Relaxed point defects in CuGaSeS (Cc)

Each is one defect in a periodic cell, named by the atoms that it adds and removes. Nearby atoms may have rearranged, and its site needn't be the most stable one. Unless it was free, the lattice is the bulk crystal's, which may come from another functional.

One S vacancy (Cu12Ga12S11Se12, charge -2), loosely relaxed in r2SCAN:
47
Lattice="-3.8193 -7.7266 5.3998 3.8193 -7.7266 -5.3998 7.7683 -3.8633 5.3891" pbc="T T T"
Se 3.922 -8.488 -4.095
Ga 5.886 -8.589 -2.69
Ga 2.616 -4.864 -2.642
S 2.097 -10.594 -1.479
Se 5.895 -10.606 -1.347
Se 1.934 -6.844 -1.205
Ga 7.902 -10.561 0.044
Cu 3.837 -10.549 -0.001
Ga 3.968 -6.87 0.028
Ga 0.162 -2.862 0.023
Ga 0.343 -11.341 0.053
Cu 0.142 -13.801 0.16
S 7.794 -12.504 1.327
Se 0.101 -8.955 1.286
S 0.131 -4.826 1.311
Se 3.827 -12.552 1.39
S 4.008 -8.719 1.405
Se 8.019 -8.639 1.426
Se 3.985 -4.81 1.369
Cu 1.204 -12.673 2.405
Cu 9.666 -12.58 2.647
Cu 5.807 -16.482 2.729
Ga 5.907 -12.549 2.71
Cu -1.884 -8.836 2.673
Cu 5.931 -8.787 2.683
Ga 2.027 -8.675 2.659
Cu 1.953 -4.928 2.696
Ga -1.708 -4.75 2.671
Ga 5.994 -4.717 2.736
S 1.99 -14.414 4.014
Se 1.998 -10.705 3.983
Se -1.816 -6.775 4.006
S 2.036 -6.785 4.039
S 6.009 -18.293 4.132
Se 5.949 -14.489 4.077
S -1.828 -10.602 4.112
S 5.906 -10.64 4.051
Se 5.911 -6.746 4.054
Cu 3.872 -14.412 5.345
Ga 4.004 -10.681 5.359
Cu 0.03 -10.484 5.406
Ga 0.161 -6.787 5.401
Cu 3.886 -6.623 5.382
Cu 7.68 -10.658 5.494
S 4.01 -12.545 6.733
Se 4.001 -8.676 6.724
S 0.146 -8.661 6.772

One S vacancy (Cu12Ga12S11Se12, charge -1, atomic moments summing to 0.8 μB), loosely relaxed in r2SCAN:
47
Lattice="-3.8193 -7.7266 5.3998 3.8193 -7.7266 -5.3998 7.7683 -3.8633 5.3891" pbc="T T T"
Se 3.929 -8.537 -4.092
Ga 2.511 -4.937 -2.774
Ga 5.9 -8.59 -2.688
S 2.072 -10.622 -1.433
Se 5.891 -10.609 -1.347
Se 1.98 -6.841 -1.252
Cu 3.852 -10.553 -0.008
Ga 7.886 -10.594 0.045
Ga 4.003 -6.825 0.038
Ga 0.196 -2.901 -0.023
Ga 0.344 -11.184 0.12
Cu 0.092 -13.76 0.327
S 7.794 -12.527 1.341
Se 0.104 -8.87 1.295
S 0.129 -4.825 1.324
Se 3.848 -12.557 1.398
S 4.005 -8.706 1.381
Se 7.978 -8.648 1.413
Se 3.994 -4.786 1.391
Cu 1.231 -12.604 2.28
Cu 5.809 -16.511 2.727
Ga 5.928 -12.566 2.738
Cu 9.681 -12.627 2.659
Cu -1.881 -8.819 2.7
Cu 5.885 -8.792 2.69
Ga 2.049 -8.656 2.669
Cu 1.952 -4.931 2.696
Ga -1.739 -4.771 2.665
Ga 6.012 -4.718 2.753
S 1.994 -14.394 3.992
S -1.776 -10.67 4.04
Se 1.982 -10.706 3.958
S 5.907 -10.645 4.048
S 2.03 -6.779 4.048
Se 5.974 -14.536 4.106
Se -1.877 -6.751 4.07
Se 5.921 -6.755 4.056
S 6.007 -18.291 4.163
Cu 3.875 -14.405 5.339
Ga 3.998 -10.701 5.349
Cu 7.714 -10.606 5.447
Cu 0.028 -10.478 5.402
Ga 0.152 -6.798 5.405
Cu 3.889 -6.633 5.382
S 4.019 -12.548 6.739
Se 3.985 -8.693 6.708
S 0.154 -8.672 6.771

One Se vacancy (Cu12Ga12S12Se11, charge +2), loosely relaxed in r2SCAN:
47
Lattice="-3.8193 -7.7266 5.3998 3.8193 -7.7266 -5.3998 7.7683 -3.8633 5.3891" pbc="T T T"
Se 3.898 -8.635 -4.034
Ga 5.927 -8.704 -2.72
S 2.068 -10.682 -1.368
Se 5.89 -10.688 -1.382
Ga 0.177 -10.653 -0.089
Cu 3.904 -10.592 -0.053
Cu 0.02 -14.337 -0.002
Ga 7.891 -10.673 -0.037
Ga 0.094 -2.934 0.032
Ga 4.638 -6.877 0.409
Se 3.932 -12.559 1.336
S 0.102 -12.505 1.331
S 3.925 -8.783 1.318
Se 0.135 -8.69 1.32
S 0.149 -4.832 1.347
S 7.794 -12.494 1.367
Se 7.744 -8.674 1.352
Se 3.984 -4.828 1.366
Cu 9.633 -13.075 2.402
Cu 5.808 -16.509 2.691
Cu 1.935 -12.601 2.668
Ga 5.913 -12.495 2.707
Cu -1.879 -8.902 2.678
Cu 5.721 -8.728 2.694
Ga 2.089 -8.62 2.75
Cu 1.968 -5.002 2.694
Ga -1.744 -4.853 2.694
Ga 5.997 -4.718 2.747
S 2.046 -14.479 3.945
Se 2.051 -10.649 4.047
S 5.878 -10.592 4.014
Se -1.814 -6.848 4.04
S 5.952 -18.307 4.071
Se 5.883 -14.491 4.051
S 2.085 -6.77 4.092
Se 5.889 -6.751 4.053
S -1.774 -10.642 4.158
Cu 3.815 -14.365 5.389
Ga 4.038 -10.649 5.417
Cu 0.107 -10.516 5.414
Ga 0.186 -6.84 5.404
Cu 3.916 -6.617 5.45
Cu 7.367 -10.538 5.633
S 4.017 -12.548 6.755
S 0.164 -8.708 6.757
Se 4.004 -8.66 6.764
Ga 5.949 -15.786 7.73

One Se vacancy (Cu12Ga12S12Se11, charge -2), relaxed in r2SCAN:
47
Lattice="-3.8193 -7.7266 5.3998 3.8193 -7.7266 -5.3998 7.7683 -3.8633 5.3891" pbc="T T T"
Se 3.926 -8.58 -4.035
Ga 5.944 -8.552 -2.652
Ga 1.938 -5.313 -2.391
Se 5.87 -10.636 -1.402
S 2.069 -10.611 -1.327
Ga 3.382 -7.055 -0.306
Ga 0.163 -10.703 0.034
Cu 3.906 -10.472 0.022
Ga 7.854 -10.535 -0.03
Ga 0.217 -2.835 -0.028
Se 3.982 -12.524 1.35
S 7.849 -12.455 1.337
Se 7.82 -8.579 1.267
Se 3.962 -4.886 1.25
S 0.165 -4.749 1.345
S 0.087 -12.5 1.362
Se 0.183 -8.669 1.365
S 4.062 -8.764 1.485
Cu 9.68 -12.884 2.526
Cu 1.931 -12.687 2.65
Ga 5.882 -4.767 2.627
Cu 5.828 -16.507 2.69
Ga 5.985 -12.502 2.698
Cu -1.877 -8.83 2.693
Cu 5.944 -8.816 2.725
Ga 2.213 -8.698 2.73
Cu 2.039 -4.956 2.657
Ga -1.711 -4.761 2.704
S 1.966 -14.47 4.049
Se -1.777 -6.769 4.034
Se 5.953 -6.748 4.043
Se 5.92 -14.482 4.05
Se 2.045 -10.67 4.095
S -1.793 -10.639 4.051
S 5.977 -10.643 4.081
S 2.098 -6.766 4.056
Cu 3.811 -14.299 5.333
Cu 7.774 -18.14 5.363
Ga 4.062 -10.659 5.408
Cu -0.011 -10.523 5.445
Ga 0.23 -6.796 5.406
Cu 3.948 -6.581 5.387
Cu 7.632 -10.5 5.573
S 0.162 -8.667 6.75
Se 4.038 -8.628 6.747
S 4.033 -12.517 6.759
S 2.112 -10.624 9.427

One Se vacancy (Cu12Ga12S12Se11, charge +1, atomic moments summing to 0.7 μB), relaxed in r2SCAN:
47
Lattice="-3.8193 -7.7266 5.3998 3.8193 -7.7266 -5.3998 7.7683 -3.8633 5.3891" pbc="T T T"
Se 3.902 -8.629 -4.034
Ga 5.931 -8.666 -2.7
S 2.065 -10.693 -1.399
Se 5.893 -10.681 -1.394
S 2.06 -2.956 -1.15
Ga 0.188 -10.67 -0.105
Cu 3.897 -10.602 -0.081
Cu 0.027 -14.328 0.007
Ga 7.881 -10.669 -0.033
Ga 0.088 -2.928 0.046
Ga 5.047 -6.928 0.693
Se 3.937 -12.562 1.31
S 0.111 -12.486 1.321
S 3.857 -8.822 1.29
Se 0.128 -8.697 1.31
S 7.781 -12.513 1.353
Se 7.757 -8.718 1.374
S 0.132 -4.842 1.353
Se 3.968 -4.835 1.354
Cu 9.634 -13.085 2.371
Cu 1.938 -12.596 2.644
Cu 5.807 -16.488 2.718
Ga 5.901 -12.502 2.694
Cu -1.88 -9.008 2.673
Cu 5.679 -8.71 2.665
Ga 2.107 -8.648 2.735
Cu 1.977 -5.001 2.681
Ga -1.757 -4.879 2.692
Ga 5.937 -4.684 2.735
S 1.982 -14.472 3.896
S 5.87 -10.588 4.003
Se -1.82 -6.886 4.026
S 5.955 -18.297 4.087
Se 5.857 -14.474 4.072
Se 2.035 -10.663 4.056
S 2.073 -6.783 4.072
Se 5.896 -6.736 4.053
Cu 3.731 -14.383 5.406
Ga 4.027 -10.65 5.41
Ga 0.186 -6.849 5.4
Cu 3.908 -6.634 5.425
Cu 0.125 -10.526 5.467
Cu 7.356 -10.543 5.626
S 4.001 -12.527 6.765
S 0.172 -8.694 6.77
Se 3.992 -8.663 6.765
Ga 5.949 -15.48 7.577

One Se vacancy (Cu12Ga12S12Se11, charge -1, atomic moments summing to 0.7 μB), relaxed in r2SCAN:
47
Lattice="-3.8193 -7.7266 5.3998 3.8193 -7.7266 -5.3998 7.7683 -3.8633 5.3891" pbc="T T T"
Se 3.924 -8.614 -4.031
Ga 5.95 -8.585 -2.662
Ga 2.126 -5.214 -2.351
Se 5.882 -10.63 -1.369
S 2.056 -10.64 -1.315
Ga 3.593 -6.776 -0.337
Cu 0.013 -14.311 -0.015
Ga 0.152 -10.709 0.038
Ga 7.873 -10.584 0.001
Cu 3.902 -10.47 0.031
Ga 0.197 -2.879 -0.029
Se 3.973 -12.514 1.349
S 7.828 -12.498 1.348
Se 0.152 -8.661 1.332
S 3.979 -8.63 1.333
S 0.154 -4.778 1.347
Se 3.965 -4.814 1.281
S 0.104 -12.534 1.385
Se 7.904 -8.669 1.391
Cu 9.664 -12.98 2.481
Cu 5.841 -8.782 2.609
Cu 5.821 -16.523 2.698
Cu 1.946 -12.695 2.69
Ga 5.964 -12.518 2.71
Cu -1.882 -8.841 2.684
Ga 2.178 -8.642 2.693
Cu 2.02 -4.932 2.672
Ga -1.73 -4.785 2.705
Ga 5.914 -4.773 2.658
S -1.786 -10.656 4.047
Se 2.043 -10.636 4.049
S 5.905 -10.603 4.017
Se -1.785 -6.794 4.039
Se 5.936 -6.771 4.03
S 2.038 -14.486 4.076
Se 5.914 -14.502 4.068
S 2.093 -6.752 4.05
Cu 3.864 -14.39 5.424
Ga 4.033 -10.666 5.402
Cu 0.019 -10.486 5.409
Ga 0.225 -6.788 5.403
Cu 3.938 -6.61 5.389
Cu 7.474 -10.5 5.583
Se 4.02 -8.647 6.749
S 4.025 -12.533 6.756
S 0.168 -8.656 6.752
S 2.117 -10.629 9.445

One Ga vacancy (Cu12Ga11S12Se12, charge -3), loosely relaxed in r2SCAN:
47
Lattice="-3.8193 -7.7266 5.3998 3.8193 -7.7266 -5.3998 7.7683 -3.8633 5.3891" pbc="T T T"
Se 3.886 -8.634 -4.039
Ga 5.877 -8.613 -2.688
Cu 1.867 -8.698 -2.613
Se 2.028 -6.636 -1.452
Se 5.865 -10.655 -1.379
S 2.025 -10.604 -1.373
Ga 3.869 -6.856 -0.071
Cu 0.099 -6.664 -0.062
Cu 0.009 -14.297 -0.012
Cu 3.858 -10.497 -0.014
Ga 0.265 -2.876 -0.043
Ga 0.192 -10.775 0.066
Ga 7.84 -10.538 0.068
S 7.832 -12.534 1.331
Se 0.09 -8.678 1.337
S 0.107 -4.805 1.32
Se 3.966 -4.818 1.32
S 0.069 -12.533 1.368
Se 3.969 -12.526 1.366
S 3.975 -8.694 1.382
Se 7.95 -8.692 1.449
Cu 1.891 -12.703 2.649
Cu 5.89 -8.828 2.62
Cu 5.826 -16.52 2.723
Ga 5.997 -12.52 2.711
Ga 2.077 -8.668 2.684
Cu 1.95 -4.963 2.657
Ga -1.719 -4.754 2.704
Ga 5.934 -4.796 2.704
S -1.806 -10.677 4.036
Se -1.799 -6.777 4.019
S 2.047 -14.497 4.081
Se 5.92 -14.495 4.077
Se 2.031 -10.658 4.057
S 5.935 -10.633 4.061
S 2.053 -6.777 4.054
Se 5.928 -6.791 4.056
Ga 4.05 -10.696 5.392
Cu -0.036 -10.447 5.385
Ga 0.173 -6.795 5.409
Cu 3.909 -6.639 5.382
Cu 3.864 -14.488 5.468
Se 4.017 -8.681 6.748
S 4.006 -12.558 6.753
S 0.153 -8.653 6.785
Cu 5.841 -12.736 8.11
S 2.089 -10.647 9.453

One Ga vacancy (Cu12Ga11S12Se12, charge -2, atomic moments summing to 0.8 μB), relaxed in r2SCAN:
47
Lattice="-3.8193 -7.7266 5.3998 3.8193 -7.7266 -5.3998 7.7683 -3.8633 5.3891" pbc="T T T"
Se 3.889 -8.636 -4.045
Ga 5.884 -8.625 -2.693
Cu 1.871 -8.713 -2.633
Se 5.861 -10.654 -1.378
S 2.03 -10.601 -1.371
Se 1.997 -6.676 -1.421
Ga 3.894 -6.819 -0.062
Cu 0.009 -14.297 0.006
Cu 3.857 -10.506 -0.006
Cu 0.078 -6.68 -0.037
Ga 0.247 -2.892 -0.043
Ga 0.186 -10.773 0.05
Ga 7.839 -10.536 0.055
S 7.83 -12.528 1.328
Se 0.091 -8.682 1.341
S 0.112 -4.81 1.326
Se 3.968 -4.802 1.33
S 0.075 -12.523 1.369
Se 3.963 -12.529 1.36
S 3.976 -8.683 1.36
Se 7.958 -8.692 1.453
Cu 5.89 -8.832 2.6
Cu 5.819 -16.517 2.728
Cu 1.889 -12.701 2.653
Ga 5.986 -12.523 2.703
Cu -1.916 -8.851 2.736
Ga 2.091 -8.663 2.685
Cu 1.951 -4.957 2.667
Ga -1.73 -4.752 2.69
Ga 5.943 -4.793 2.71
S -1.799 -10.665 4.041
Se -1.806 -6.77 4.03
S 2.063 -6.776 4.049
Se 5.927 -6.798 4.048
S 2.05 -14.497 4.072
Se 5.915 -14.496 4.077
Se 2.034 -10.66 4.051
S 5.931 -10.629 4.052
Ga 4.048 -10.691 5.39
Cu -0.037 -10.457 5.388
Ga 0.186 -6.8 5.403
Cu 3.914 -6.639 5.385
Cu 3.855 -14.492 5.467
Se 4.007 -8.677 6.748
S 4.013 -12.565 6.754
S 0.158 -8.658 6.778
S 2.094 -10.643 9.455

One interstitial S atom (Cu12Ga12S13Se12, charge -2), loosely relaxed in r2SCAN:
49
Lattice="-3.8193 -7.7266 5.3998 3.8193 -7.7266 -5.3998 7.7683 -3.8633 5.3891" pbc="T T T"
Se 3.834 -8.717 -4.086
Ga 5.791 -8.736 -2.738
Ga 2.059 -4.707 -2.658
Cu 1.918 -8.799 -2.635
Se 5.86 -10.673 -1.29
S 2.11 -10.626 -1.28
Se 2.058 -6.744 -1.344
S 1.867 -2.891 -1.317
S 9.581 -10.538 -1.105
Ga 0.224 -10.675 0.013
Ga 4.067 -6.721 0.012
Cu 0.052 -6.586 0.031
Cu 3.897 -10.474 0.084
Ga 7.789 -10.609 0.164
Se 0.122 -8.656 1.343
Se 4.123 -4.685 1.273
S 0.092 -12.542 1.35
Se 3.984 -12.55 1.37
S 7.83 -12.48 1.428
S 4.001 -8.61 1.362
Se 7.795 -8.623 1.426
S 0.546 -4.909 1.517
Cu 1.939 -12.738 2.642
Ga 5.98 -12.423 2.743
Ga 2.126 -8.644 2.696
Ga -1.489 -4.751 2.658
Cu 5.788 -8.533 2.762
Cu 5.352 -16.507 2.908
Cu 2.346 -5.016 2.854
Se 6.001 -6.308 3.683
Se 6.079 -14.504 3.927
Se 2.027 -10.694 3.93
S 2.06 -14.572 3.974
S 5.978 -10.494 4.016
Se -1.809 -6.762 4.007
S 2.147 -6.859 4.169
Cu 3.997 -14.679 5.117
Cu 4.07 -6.354 5.218
Ga 4.089 -10.842 5.263
Cu -0.042 -10.493 5.263
Cu 7.745 -18.244 5.396
Ga 0.172 -6.826 5.393
Ga 7.539 -6.994 5.483
S 5.43 -7.896 6.14
S 4.232 -12.843 6.379
S 0.007 -8.711 6.705
Se 3.428 -9.783 7.217
Ga 2.503 -12.009 7.763
Cu 5.824 -12.731 8.021

One interstitial S atom (Cu12Ga12S13Se12, charge -1, atomic moments summing to 0.7 μB), loosely relaxed in r2SCAN:
49
Lattice="-3.8193 -7.7266 5.3998 3.8193 -7.7266 -5.3998 7.7683 -3.8633 5.3891" pbc="T T T"
Se 3.842 -8.725 -4.091
Ga 5.814 -8.713 -2.748
Ga 2.066 -4.732 -2.67
Cu 1.922 -8.777 -2.642
Se 5.863 -10.663 -1.318
S 2.088 -10.597 -1.277
Se 2.05 -6.745 -1.332
S 1.908 -2.898 -1.33
S 9.649 -10.541 -1.162
Cu 0.026 -14.401 0.001
Ga 0.199 -10.676 0.015
Ga 4.061 -6.739 0.017
Cu 0.032 -6.608 0.025
Ga 7.802 -10.62 0.104
Cu 3.896 -10.476 0.061
S 0.097 -12.554 1.342
Se 4.118 -4.703 1.303
Se 3.983 -12.54 1.358
S 7.842 -12.463 1.416
Se 0.123 -8.665 1.351
S 4 -8.627 1.359
Se 7.806 -8.649 1.402
S 0.473 -4.898 1.48
Cu 1.944 -12.733 2.638
Ga 5.975 -12.439 2.718
Ga 2.13 -8.646 2.693
Cu 5.797 -8.643 2.742
Ga -1.514 -4.706 2.694
Cu 5.469 -16.496 2.824
Cu 2.279 -5.001 2.813
Se 5.988 -6.433 3.726
Se 2.014 -10.696 3.939
S 2.052 -14.556 3.982
Se 6.007 -14.487 3.976
S 5.959 -10.539 4.035
Se -1.778 -6.753 4.017
S 2.139 -6.838 4.137
Cu 3.937 -14.601 5.209
Cu 4.057 -6.312 5.2
Ga 4.046 -10.868 5.254
Cu -0.026 -10.498 5.29
Ga 7.652 -6.984 5.44
Ga 0.195 -6.816 5.396
S 5.284 -7.911 6.172
S 4.182 -12.805 6.49
S 0.036 -8.704 6.704
Se 3.57 -9.655 7.187
Ga 2.445 -12.068 7.866
Cu 5.85 -12.696 8.054

One interstitial Se atom (Cu12Ga12S12Se13, charge -2), loosely relaxed in r2SCAN:
49
Lattice="-3.8193 -7.7266 5.3998 3.8193 -7.7266 -5.3998 7.7683 -3.8633 5.3891" pbc="T T T"
Se 4.677 -8.141 -4.571
Se 3.142 -10.244 -3.269
Ga 6.017 -8.588 -2.748
Ga 1.979 -4.832 -2.594
Se 2.238 -6.974 -1.574
Se 5.803 -10.65 -1.388
S 1.689 -10.76 -0.888
Ga 7.781 -10.712 -0.003
Cu 3.739 -10.482 0.027
Ga 4.032 -6.829 0.022
Ga 0.215 -3.015 0.058
Ga -0.084 -10.566 0.319
S 0.406 -5.24 0.88
Se 3.865 -12.581 1.334
S 7.673 -12.602 1.341
Se 3.982 -4.8 1.337
S 3.941 -8.679 1.392
Se 7.783 -8.723 1.389
S 0.004 -12.481 1.51
Se 0.004 -8.553 1.507
Ga -1.349 -4.749 2.348
Cu 1.909 -5.03 2.598
Cu 1.909 -12.721 2.735
Ga 5.823 -12.607 2.698
Cu 5.771 -8.839 2.717
Ga 2.072 -8.618 2.74
Ga 5.966 -4.803 2.715
Cu 6.021 -16.549 2.763
Cu -1.99 -8.708 2.844
Cu 9.051 -12.918 3.08
Se -1.765 -6.544 3.899
Se 2.067 -10.655 4.04
S 5.888 -10.719 3.997
Se 5.943 -6.8 4.016
S 2.114 -14.499 4.131
Se 5.826 -14.543 4.131
S -1.778 -10.632 4.056
S 2.038 -6.756 4.08
S 5.885 -2.937 4.084
Cu 7.917 -10.942 4.974
Cu 7.739 -17.776 5.193
Ga 4.056 -10.65 5.42
Cu 0.073 -10.47 5.4
Ga 0.096 -6.882 5.402
Cu 3.909 -6.693 5.357
Cu 3.883 -14.378 5.505
Se 4.124 -8.679 6.728
S 4.023 -12.524 6.788
S 0.376 -8.695 6.81

One interstitial Se atom (Cu12Ga12S12Se13, charge -1, atomic moments summing to 0.7 μB), loosely relaxed in r2SCAN:
49
Lattice="-3.8193 -7.7266 5.3998 3.8193 -7.7266 -5.3998 7.7683 -3.8633 5.3891" pbc="T T T"
Se 4.705 -8.145 -4.508
Se 3.244 -9.984 -3.49
Ga 6.118 -8.539 -2.692
Ga 2.002 -4.814 -2.627
Se 2.133 -6.898 -1.461
Se 5.819 -10.619 -1.41
S 1.981 -2.932 -1.305
S 1.785 -10.688 -1.047
Ga 0.084 -3.299 -0.063
Ga 7.783 -10.711 -0.01
Cu 3.791 -10.528 -0.007
Ga 4.029 -6.836 0.029
Ga -0.026 -10.649 0.21
S 0.262 -5.268 1.097
Se 3.867 -12.575 1.335
S 7.652 -12.598 1.316
Se 3.972 -4.81 1.342
S 3.925 -8.715 1.351
Se 7.796 -8.726 1.375
S 0.051 -12.502 1.49
Se 0.012 -8.68 1.492
Ga -1.49 -4.576 2.539
Cu 1.927 -4.976 2.624
Ga 5.826 -12.592 2.701
Cu 5.76 -8.903 2.656
Ga 2.08 -8.643 2.731
Ga 5.965 -4.817 2.71
Cu 6.018 -16.568 2.768
Cu 1.929 -12.688 2.763
Cu -1.973 -8.733 2.861
Cu 9.145 -12.797 2.951
Se -1.763 -6.58 3.941
S 5.892 -10.716 4.013
Se 5.859 -6.866 3.954
S 2.046 -6.758 4.047
Se 5.84 -14.555 4.107
Se 2.059 -10.647 4.08
S 5.887 -2.957 4.085
S 2.126 -14.467 4.162
Cu 7.84 -10.905 5.13
Cu 7.74 -17.835 5.203
Ga 4.069 -10.655 5.44
Cu 0.033 -10.482 5.414
Ga 0.151 -6.861 5.391
Cu 3.884 -6.704 5.363
Cu 3.916 -14.365 5.52
S 4.037 -12.523 6.812
S 0.395 -8.687 6.793
Se 4.117 -8.664 6.754

One interstitial Ga atom (Cu12Ga13S12Se12, charge +3), loosely relaxed in r2SCAN:
49
Lattice="-3.8193 -7.7266 5.3998 3.8193 -7.7266 -5.3998 7.7683 -3.8633 5.3891" pbc="T T T"
Se 3.994 -8.726 -4.082
Cu 1.949 -8.889 -2.672
Ga 6.121 -8.451 -2.693
Ga 2.043 -4.821 -2.686
Ga 3.937 -10.66 -2.583
Se 2.004 -6.832 -1.362
S 1.888 -10.785 -1.33
Se 6.029 -10.506 -1.319
Cu 3.858 -10.53 -0.099
Ga 3.993 -6.788 0.007
Ga -0.04 -10.634 0.144
Ga 8.08 -10.71 0.193
Se 3.981 -12.504 1.326
S 3.95 -8.693 1.293
S -0.014 -4.797 1.342
Se 3.912 -4.77 1.308
S 0.101 -12.551 1.38
S 7.852 -12.615 1.389
Se 7.813 -8.661 1.358
Se 0.065 -8.624 1.393
Cu 5.772 -8.851 2.632
Ga 5.918 -4.806 2.633
Cu 5.822 -16.559 2.724
Cu 1.968 -12.618 2.652
Ga 5.957 -12.492 2.729
Ga 2.115 -8.623 2.689
Cu 1.9 -4.825 2.673
Se 5.873 -14.523 4.034
S -1.766 -10.668 4.036
Se 2.018 -10.623 4.003
Se 5.811 -6.813 3.963
S 2.049 -6.702 3.994
S 2.058 -14.392 4.062
S 5.897 -10.61 4.05
Se -1.84 -6.919 4.102
Ga 7.861 -6.84 5.129
Cu 7.725 -18.06 5.266
Cu 7.761 -10.609 5.303
Cu 3.889 -14.367 5.38
Ga 3.997 -10.711 5.356
Cu 0.057 -10.474 5.368
Ga 0.231 -6.766 5.391
Cu 3.855 -6.627 5.351
S 3.989 -12.555 6.735
S 0.233 -8.663 6.705
Se 3.894 -8.684 6.662
Cu 5.808 -12.744 8.057
Ga 5.739 -8.878 8.093
S 2.093 -10.673 9.431

One interstitial Ga atom (Cu12Ga13S12Se12, charge +1), loosely relaxed in r2SCAN:
49
Lattice="-3.8193 -7.7266 5.3998 3.8193 -7.7266 -5.3998 7.7683 -3.8633 5.3891" pbc="T T T"
Se 3.823 -8.587 -4.033
Ga 2.078 -4.812 -2.776
Ga 5.849 -8.541 -2.692
S 2.001 -10.655 -1.365
Se 1.982 -6.769 -1.356
Se 5.881 -10.625 -1.331
Ga 0.139 -10.681 -0.015
Ga 7.882 -10.693 0.031
Cu 3.825 -10.544 -0.039
Ga 3.982 -6.918 -0.044
Ga 0.178 -2.94 0.074
S 0.135 -12.554 1.321
Se 3.953 -12.517 1.336
Se 0.136 -8.674 1.308
S 3.997 -8.748 1.332
Se 7.814 -8.683 1.327
S 7.818 -12.566 1.354
S 0.005 -4.943 1.376
Ga 2.39 -3.233 1.363
Se 4.077 -5.058 1.47
Cu 5.806 -16.548 2.702
Cu 1.947 -12.703 2.663
Cu 9.628 -12.676 2.711
Ga 5.948 -12.525 2.7
Cu 5.82 -8.818 2.688
Ga 2.123 -8.7 2.663
Cu 1.859 -5.239 2.67
Ga -1.837 -4.83 2.738
Ga 6.084 -4.831 2.805
S -1.844 -10.628 3.875
Se 5.895 -14.522 4.044
Se 2.051 -10.69 4.015
S 5.884 -10.645 4.035
S 2.064 -14.463 4.078
S 2.095 -6.889 4.117
Se -1.833 -6.827 4.058
Se 5.958 -6.84 4.103
Cu 0.03 -10.049 5.042
Cu 7.718 -10.545 5.34
Cu 7.741 -18.218 5.359
Cu 3.909 -14.375 5.4
Ga 4.033 -10.672 5.41
Ga 0.178 -6.747 5.377
Cu 3.948 -6.657 5.415
S 4.029 -12.551 6.738
Se 3.966 -8.684 6.747
S 0.168 -8.569 6.78
Cu 5.901 -12.637 8.001
S 2.09 -10.64 9.446

One interstitial Ga atom (Cu12Ga13S12Se12, charge +2, atomic moments summing to 0.8 μB), loosely relaxed in r2SCAN:
49
Lattice="-3.8193 -7.7266 5.3998 3.8193 -7.7266 -5.3998 7.7683 -3.8633 5.3891" pbc="T T T"
Se 3.876 -8.643 -4.049
Ga 2.063 -4.84 -2.768
Ga 5.876 -8.494 -2.661
S 1.999 -10.655 -1.369
Se 1.976 -6.804 -1.371
Se 5.875 -10.605 -1.346
Ga 3.967 -6.922 -0.054
Ga 0.134 -10.692 -0.016
Ga 7.901 -10.701 0.033
Cu 3.815 -10.561 -0.034
Ga 0.069 -2.966 0.004
S 0.126 -12.561 1.334
S 7.828 -12.573 1.347
Se 3.963 -12.527 1.345
S 3.989 -8.754 1.319
Se 0.117 -8.692 1.323
Se 7.807 -8.684 1.323
S 0.029 -4.909 1.343
Se 4.072 -5.014 1.429
Ga 2.39 -3.202 1.392
Cu 5.831 -16.539 2.712
Cu 1.944 -12.683 2.662
Cu 9.66 -12.69 2.678
Ga 5.963 -12.524 2.707
Cu -1.86 -8.805 2.666
Cu 5.812 -8.846 2.662
Ga 2.115 -8.697 2.654
Cu 1.868 -5.153 2.681
Ga -1.835 -4.821 2.734
Ga 6.087 -4.796 2.785
Se 5.894 -14.524 4.043
S -1.858 -10.663 3.958
Se 2.05 -10.675 4.025
S 5.895 -10.644 4.039
Se 5.893 -6.835 4.04
S 2.067 -14.428 4.096
S 2.074 -6.86 4.082
Se -1.829 -6.824 4.054
Cu 0.032 -10.092 5.105
Cu 7.756 -18.233 5.379
Cu 3.92 -14.372 5.408
Ga 4.048 -10.677 5.415
Cu 7.731 -10.563 5.351
Ga 0.177 -6.746 5.372
Cu 3.91 -6.65 5.396
Se 3.978 -8.677 6.731
S 4.049 -12.56 6.755
S 0.183 -8.588 6.802
S 2.107 -10.633 9.455

S in place of one Cu atom (Cu11Ga12S13Se12, charge +1), loosely relaxed in r2SCAN:
48
Lattice="-3.8193 -7.7266 5.3998 3.8193 -7.7266 -5.3998 7.7683 -3.8633 5.3891" pbc="T T T"
Se 3.935 -8.727 -4.104
Ga 5.868 -8.729 -2.714
Ga 2.003 -4.835 -2.621
Se 2.019 -6.875 -1.397
Se 5.834 -10.702 -1.345
S 2.043 -10.616 -1.337
S 5.881 -6.85 -1.332
S 1.999 -2.957 -1.319
S 0.074 -13.518 -0.074
Ga 7.85 -10.742 -0.032
Ga 0.155 -10.466 -0.04
Cu 3.858 -10.515 0.003
Ga 3.998 -6.864 -0.003
Ga 0.106 -2.994 0.054
S 7.832 -12.589 1.34
Se 7.868 -8.718 1.307
Se 3.914 -4.872 1.308
Se 3.964 -12.542 1.353
S 3.969 -8.717 1.37
Se 0.073 -8.535 1.41
S 0.092 -4.874 1.374
S 0.291 -12.224 1.541
Cu 5.771 -16.577 2.648
Cu 9.716 -12.747 2.603
Ga 5.977 -12.534 2.7
Cu 5.847 -8.86 2.654
Ga 2.116 -8.646 2.736
Cu 1.938 -4.975 2.69
Ga 5.91 -4.893 2.654
Ga -1.794 -4.75 2.694
Cu 2.093 -12.69 2.846
S 5.759 -3.003 3.89
Se 5.92 -14.542 4.032
S 5.932 -10.664 4.042
Se 5.901 -6.865 4.026
Se 2.055 -10.635 4.103
Se -1.827 -6.803 4.069
S 2.045 -6.775 4.077
Cu 7.794 -10.478 5.326
Cu 3.923 -14.397 5.376
Ga 4.081 -10.692 5.421
Cu 0.015 -10.545 5.405
Cu 3.903 -6.675 5.375
Ga 0.218 -6.841 5.473
S 4.003 -12.584 6.746
S 0.121 -8.722 6.752
Se 3.98 -8.69 6.753
Cu 5.837 -12.723 8.109
